Relaxed point defects in Tm13Te20 (P2/m)

Each is one defect in a periodic cell, named by the atoms that it adds and removes. Nearby atoms may have rearranged, and its site needn't be the most stable one. Unless it was free, the lattice is the bulk crystal's, which may come from another functional.

One Te vacancy (Te59Tm39), relaxed in r2SCAN+rVV10:
98
Lattice="-9.8345 0 6.9621 -22.1189 0 0.0186 0 -21.326 0" pbc="T T T"
Tm -11.077 -14.922 0.037
Tm -11.077 -6.404 0.037
Tm -7.363 0 0.006
Te -20.895 -19.193 1.723
Te -13.513 -19.19 1.727
Te -6.138 -19.189 1.722
Te -17.202 -17.073 1.731
Te -9.836 -17.065 1.725
Te -2.452 -17.047 1.72
Te -20.876 -14.895 1.741
Te -13.521 -14.922 1.702
Te -6.142 -14.929 1.709
Te -17.204 -12.813 1.725
Te -9.82 -12.804 1.701
Te -13.574 -10.663 1.741
Te -6.216 -10.663 1.736
Te -17.204 -8.513 1.725
Te -9.82 -8.522 1.701
Te -20.876 -6.431 1.741
Te -13.521 -6.404 1.702
Te -6.142 -6.397 1.709
Te -17.202 -4.253 1.731
Te -9.836 -4.261 1.725
Te -2.452 -4.279 1.72
Te -20.895 -2.133 1.723
Te -13.513 -2.136 1.727
Te -6.138 -2.137 1.722
Te -17.203 0 1.713
Te -9.832 0 1.702
Te -2.462 0 1.698
Te -24.544 -12.746 1.756
Te -24.544 -8.58 1.756
Tm -23.355 -19.194 3.487
Tm -15.968 -19.2 3.484
Tm -8.598 -19.201 3.474
Tm -19.666 -17.078 3.477
Tm -12.287 -17.029 3.485
Tm -4.913 -17.025 3.475
Tm -23.356 -14.907 3.497
Tm -15.928 -14.944 3.473
Tm -8.614 -14.917 3.48
Tm -12.291 -12.696 3.484
Tm -4.979 -12.721 3.471
Tm -15.965 -10.663 3.479
Tm -8.621 -10.663 3.478
Tm -12.291 -8.63 3.484
Tm -4.979 -8.605 3.471
Tm -23.356 -6.419 3.497
Tm -15.928 -6.382 3.473
Tm -8.614 -6.409 3.48
Tm -12.287 -4.297 3.485
Tm -4.913 -4.301 3.475
Tm -19.666 -4.248 3.477
Tm -23.355 -2.132 3.487
Tm -15.968 -2.126 3.484
Tm -8.598 -2.125 3.474
Tm -19.663 0 3.477
Tm -12.288 0 3.472
Tm -4.915 0 3.474
Tm -19.493 -12.993 3.637
Tm -19.493 -8.333 3.637
Tm -23.652 -10.663 3.71
Te -18.5 -10.663 5.093
Te -25.808 -19.192 5.243
Te -18.435 -19.202 5.235
Te -11.062 -19.19 5.225
Te -29.497 -17.067 5.243
Te -22.121 -17.057 5.238
Te -14.736 -17.065 5.245
Te -11.067 -14.923 5.249
Te -22.068 -12.754 5.182
Te -11.02 -10.663 5.229
Te -22.068 -8.572 5.182
Te -11.067 -6.403 5.249
Te -29.497 -4.259 5.243
Te -22.121 -4.27 5.238
Te -14.736 -4.261 5.245
Te -25.808 -2.134 5.243
Te -18.435 -2.124 5.235
Te -11.062 -2.136 5.225
Te -18.369 -15.058 5.337
Te -25.81 -14.918 5.256
Te -29.54 -12.806 5.282
Te -14.782 -12.801 5.253
Te -25.932 -10.663 5.346
Te -29.54 -8.52 5.282
Te -14.782 -8.525 5.253
Te -25.81 -6.409 5.256
Te -18.369 -6.268 5.337
Te -29.489 0 5.266
Te -22.117 0 5.25
Te -14.738 0 5.255
Tm -9.844 0 6.94
Tm -28.262 -14.927 6.958
Tm -13.51 -14.888 6.962
Tm -28.262 -6.399 6.958
Tm -13.51 -6.438 6.962
Tm -24.576 0 6.966
